Computed properties of Cr3C2 (P4/mbm)

This crystal was modelled from Cr3B2 (P4/mbm; itself a constructed crystal) by replacing B by C.

The geometry is from PBEsol (VASP, 520 eV cutoff) under symmetry constraints.

Computing times, on virtual CPUs of a shared Intel Xeon server
Method | k-points | One run
PBEsol (VASP) | 6×6×11 | 2.3 min on 1 CPU
TM (VASP) | 6×6×11 | 3.8 min on 1 CPU
RPA@r2SCAN (VASP) | n/a | 2.5 h on 16 CPUs
One run is the wall time to compute the 10-atom cell from scratch, at fixed geometry with those k-points, plus any analysis of its bands, orbitals and charges, which differs between methods. The RPA's time for a cell covers about twenty starts of its program, on the primitive cell and several k-meshes, which count as one run.

The properties listed below are for a state with no moment on Cr. The formation energy's elemental references include diamond-cubic C. The density of states is a broadened average over interpolated bands, and can be 20% or more from the value at the Fermi level itself. A review of the runs doubts the formation energy, volume per atom and density of states, as the cell's symmetry or starting geometry may have kept it from a lower structure.

{"space_group": "P4/mbm (No. 127)", "abc_angstrom": [5.201, 5.201, 3.047], "angles": [90, 90, 90], "sites": [["C", "4g", 0.1145, 0.3855, 0], ["Cr", "2a", 0, 0, 0], ["Cr", "4h", 0.3288, 0.1712, 0.5]]}

In PBEsol it is unstable against its elements. The RPA's numerical error is about 5 meV per atom in a crystal with a clear gap and 15 in one without, or at times three times that, so it doesn't resolve smaller differences. Its formation energies count from magnetic elements whose own energies can be 0.1 to 0.2 eV per atom off. In RPA@r2SCAN (VASP), at the PBEsol geometry and so with some strain energy, this crystal's formation energy from the elements is 0.157 eV/atom.

Method | Formation energy (eV/atom) | Volume per atom (Å³) | Density of states at E_F (states/eV per atom)
PBEsol | 0.072 | 8.24 | 0.93

It has no band gap in PBEsol, and the states at the Fermi level are mainly Cr d. The machine-learned potential MACE-MPA-0 has no result, as it relaxes the crystal to another structure.